Relaxed crystal structures

Hg(IO3)2 (P3), relaxed in r2SCAN+rVV10:
{"group": "P3", "cell": {"a": 6.081, "c": 4.092}, "sites": [["Hg", "1a", 0, 0, 0], ["I", "1b", "1/3", "2/3", -0.0323], ["I", "1c", "2/3", "1/3", 0.4968], ["O", "3d", 0.1027, 0.3899, 0.2028], ["O", "3d", 0.3874, 0.2953, 0.7136]]}

Hg(IO3)2 (P-3), relaxed in r2SCAN+rVV10:
{"group": "P-3", "cell": {"a": 6.02, "c": 3.978}, "sites": [["Hg", "1a", 0, 0, 0], ["I", "2d", "1/3", "2/3", 0.4985], ["O", "6g", 0.0861, 0.3914, 0.2588]]}

Sr(IO3)2 (P-3), relaxed in r2SCAN+rVV10:
{"group": "P-3", "cell": {"a": 6.167, "c": 4.348}, "sites": [["Sr", "1a", 0, 0, 0], ["I", "2d", "1/3", "2/3", 0.4779], ["O", "6g", 0.0921, 0.3955, 0.2722]]}

BaNb2O6 (P-31m), relaxed in rev-vdW-DF2:
{"group": "P-31m", "cell": {"a": 5.361, "c": 5.622}, "sites": [["Ba", "1a", 0, 0, 0], ["Nb", "2d", "1/3", "2/3", 0.5], ["O", "6k", 0.3954, 0, 0.2995]]}

Ti(SeO3)2 (P3), relaxed in r2SCAN+rVV10:
{"group": "P3", "cell": {"a": 5.333, "c": 4.832}, "sites": [["Ti", "1a", 0, 0, 0], ["Se", "1b", "1/3", "2/3", 0.0621], ["Se", "1c", "2/3", "1/3", 0.6103], ["O", "3d", 0.1286, 0.3435, 0.2313], ["O", "3d", 0.3459, 0.2276, 0.7743]]}
